Relaxed surfaces of Cu2CdSiTeS3 (Pmn21)

Miller indices refer to the conventional cell with roughly a = 7.8 Å, b = 6.7 Å, c = 6.5 Å. A slab's termination, or an adsorbate's site, needn't be the most stable one. Unless it was free, the lattice is the bulk crystal's, which may come from another functional.

A (110) slab (4 Cd, 8 Cu, 12 S, 4 Si and 4 Te atoms), relaxed in r2SCAN:
32
Lattice="6.3687 0 0 0 10.3575 0 0 0 23.6197" pbc="T T F"
Te 0.678 2.414 7.031
S 4.104 10.003 7.655
Cd 3.209 1.965 8.015
Cu 6.228 0.267 8.086
S 0.847 5.84 8.486
Si 0.102 3.941 8.973
S 4.294 4.019 8.97
Cu 2.959 5.794 9.098
S 1.093 9.326 9.418
Si 3.263 9.39 9.512
Cu 0.009 7.383 9.911
S 4.09 7.478 10.016
Cu 3.173 3.25 10.832
S 0.873 3.196 10.869
Cd 0.276 0.669 11.169
Te 3.849 0.729 11.286
Te 0.664 6.708 12.334
Cd 3.46 6.768 12.451
S 4.058 4.241 12.751
Cu 6.357 4.187 12.787
S 0.905 10.317 13.604
Cu 3.193 0.054 13.709
Si 0.079 8.404 14.107
S 4.277 8.468 14.202
Cu 6.143 1.643 14.522
S 1.11 3.418 14.649
Si 3.287 3.496 14.647
S 4.031 1.597 15.134
Cu 3.044 7.17 15.533
Cd 0.025 5.472 15.604
S 0.92 7.791 15.965
Te 3.862 5.023 16.589

A (010) slab (4 Cd, 8 Cu, 12 S, 4 Si and 4 Te atoms), relaxed in r2SCAN:
32
Lattice="6.3687 0 0 0 7.778 0 0 0 25.982" pbc="T T F"
S 3.999 1.729 7.145
S 3.999 6.049 7.145
Cu 6.095 1.745 7.833
Cu 6.095 6.033 7.833
S 1.073 0 8.028
Si 3.259 0 8.149
Cd 3.612 3.889 8.528
Te 0.783 3.889 8.59
Cd 0.272 0 10.51
Te 3.841 0 10.607
Si 0.05 3.889 11.008
S 4.265 3.889 11.02
S 0.869 2.136 11.945
Cu 3.165 2.118 11.948
S 0.869 5.642 11.945
Cu 3.165 5.659 11.948
S 4.054 1.753 14.037
Cu 6.349 1.77 14.033
S 4.054 6.025 14.037
Cu 6.349 6.007 14.033
S 1.081 0 14.962
Si 3.234 0 14.974
Te 0.656 3.889 15.375
Cd 3.456 3.889 15.472
Te 3.967 0 17.392
Cd 0.428 0 17.454
Si 0.074 3.889 17.833
S 4.257 3.889 17.954
Cu 2.91 2.144 18.149
Cu 2.91 5.634 18.149
S 0.815 2.16 18.837
S 0.815 5.618 18.837

A (230) slab (12 Cd, 24 Cu, 36 S, 12 Si and 12 Te atoms), relaxed in r2SCAN:
96
Lattice="6.3687 0 0 0 27.048 0 0 0 26.1836" pbc="T T F"
S 0.97 22.866 7.043
Te 0.669 2.913 7.199
S 4.105 0.127 7.263
S 4.348 20.953 7.466
Cu 3.032 22.704 7.802
Cu 6.246 0.589 7.868
Cd 3.207 2.325 8.103
Si 6.254 21.444 8.102
Te 3.56 17.176 8.594
Cu 0.147 23.885 8.901
S 1.089 26.066 8.892
Si 3.272 26.182 8.949
S 4.131 24.221 9.037
Cu 3.283 19.69 9.058
S 0.975 19.952 9.149
S 0.85 6.079 9.234
Te 0.676 13.282 9.151
S 4.097 10.477 9.263
Si 0.098 4.119 9.356
S 4.289 4.217 9.368
Cd 6.009 17.704 9.519
Cu 2.968 5.951 9.828
Cu 6.234 10.967 9.795
Cd 3.218 12.701 10.064
S 1.088 9.411 10.828
Cd 0.28 0.449 10.937
Cu 0.009 7.396 10.878
Si 3.261 9.458 10.935
Te 3.832 0.521 10.992
S 4.086 7.473 11.015
Cu 3.225 16.52 11.035
S 0.864 3.018 11.067
Cu 3.165 3.117 11.057
S 4.058 20.53 11.125
Cu 6.346 20.499 11.147
S 0.898 16.309 11.331
Te 0.717 23.06 11.3
Cd 3.516 23.054 11.286
Si 0.052 14.341 11.36
S 4.28 14.472 11.493
Cd 0.287 10.712 12.913
S 4.032 17.603 12.929
S 1.086 19.573 12.904
Si 3.247 19.587 12.878
Te 3.855 10.713 13.045
Cu 6.323 17.595 12.958
Cu 0.004 3.743 13.091
S 4.069 3.705 13.119
Te 0.671 6.27 13.139
Cu 3.189 13.24 13.092
S 0.884 13.278 13.064
Cu 3.138 26.436 13.226
Cd 3.471 6.271 13.27
Si 0.063 24.444 13.305
S 4.27 24.458 13.279
S 0.847 26.428 13.255
S 1.095 2.512 14.691
Si 3.237 2.642 14.824
S 4.082 0.674 14.853
Cd 0.332 20.977 14.898
Te 3.901 20.971 14.884
Cu 3.161 23.532 15.037
Cu 0.041 0.463 15.148
Cu 6.349 13.866 15.126
S 4.048 13.965 15.117
S 0.874 23.501 15.059
Si 0.077 7.525 15.249
S 0.902 9.51 15.169
Te 0.647 16.462 15.192
Cd 3.464 16.534 15.247
Cu 3.194 9.587 15.306
S 4.272 7.572 15.355
Cd 0.034 4.282 16.119
Cu 3.05 6.016 16.389
Cu 6.152 11.032 16.355
Cd 2.825 26.327 16.664
S 1.105 12.766 16.816
Si 3.282 12.864 16.828
S 0.913 6.506 16.921
S 4.034 10.905 16.949
Te 3.86 3.701 17.033
S 4.16 24.079 17.035
S 0.946 19.81 17.146
Cu 0.099 24.341 17.126
Si 0.087 17.849 17.234
S 4.274 17.965 17.292
Cu 3.331 20.146 17.282
Te 0.376 26.855 17.589
Cd 0.023 14.658 18.081
Si 3.07 22.587 18.082
Cu 3.062 16.394 18.315
Cu 6.217 21.327 18.381
S 1.163 23.078 18.718
S 0.921 16.856 18.921
Te 3.853 14.07 18.984
S 4.154 21.165 19.14

A (120) slab (8 Cd, 16 Cu, 24 S, 8 Si and 8 Te atoms), relaxed in r2SCAN:
64
Lattice="6.3687 0 0 0 16.9932 0 0 0 25.8901" pbc="T T F"
S 4.344 1.304 7.319
S 0.932 3.21 7.453
S 4.11 7.786 7.813
Te 3.541 14.332 7.818
Cu 3.075 2.998 7.953
Te 0.668 10.582 7.982
Si 6.244 1.547 8.102
Cu 6.249 8.205 8.363
Cu 3.315 16.745 8.669
S 1.01 16.867 8.726
Cd 3.209 9.909 8.83
Cd 5.976 14.674 8.828
Cu 0.024 4.576 9.034
S 4.11 4.581 9.164
S 1.102 6.563 9.244
Si 3.279 6.555 9.339
Cu 3.229 13.538 10.223
Si 0.06 11.312 10.326
S 4.288 11.436 10.511
Cu 0.062 0.801 10.593
S 0.902 13.273 10.555
S 4.062 0.597 10.761
Te 0.706 3.229 11.237
Cd 3.517 3.104 11.259
Cd 0.301 7.48 11.541
Te 3.859 7.494 11.607
S 0.894 10.044 11.869
Cu 3.201 9.998 11.924
S 4.022 14.476 12.193
Cu 6.324 14.518 12.239
S 1.057 16.52 12.34
Si 3.233 16.464 12.378
S 4.241 4.033 13.55
Si 0.049 4.09 13.512
Cu 3.14 6.035 13.651
S 0.838 6.078 13.697
S 4.079 10.51 14.021
Cu 0.017 10.556 13.966
Te 0.675 13.059 14.283
Cd 3.485 13.073 14.349
Cd 0.332 0.456 14.631
Te 3.89 0.331 14.653
S 0.878 2.963 15.13
Cu 3.246 2.759 15.298
S 4.086 7.28 15.335
S 1.103 9.118 15.379
Si 3.245 9.241 15.564
Cu 0.045 7.015 15.667
Si 0.095 13.998 16.551
S 4.287 13.991 16.646
S 0.926 15.973 16.726
Cu 3.209 15.978 16.856
Cd 2.792 5.879 17.062
Cd 0.024 10.644 17.06
S 4.194 3.686 17.164
Cu 0.13 3.809 17.221
Cu 3.065 12.348 17.527
Si 3.06 2.013 17.788
Cu 6.259 0.562 17.937
Te 3.853 9.971 17.908
Te 0.357 6.221 18.072
S 0.925 12.768 18.077
S 4.116 0.35 18.437
S 1.159 2.256 18.571
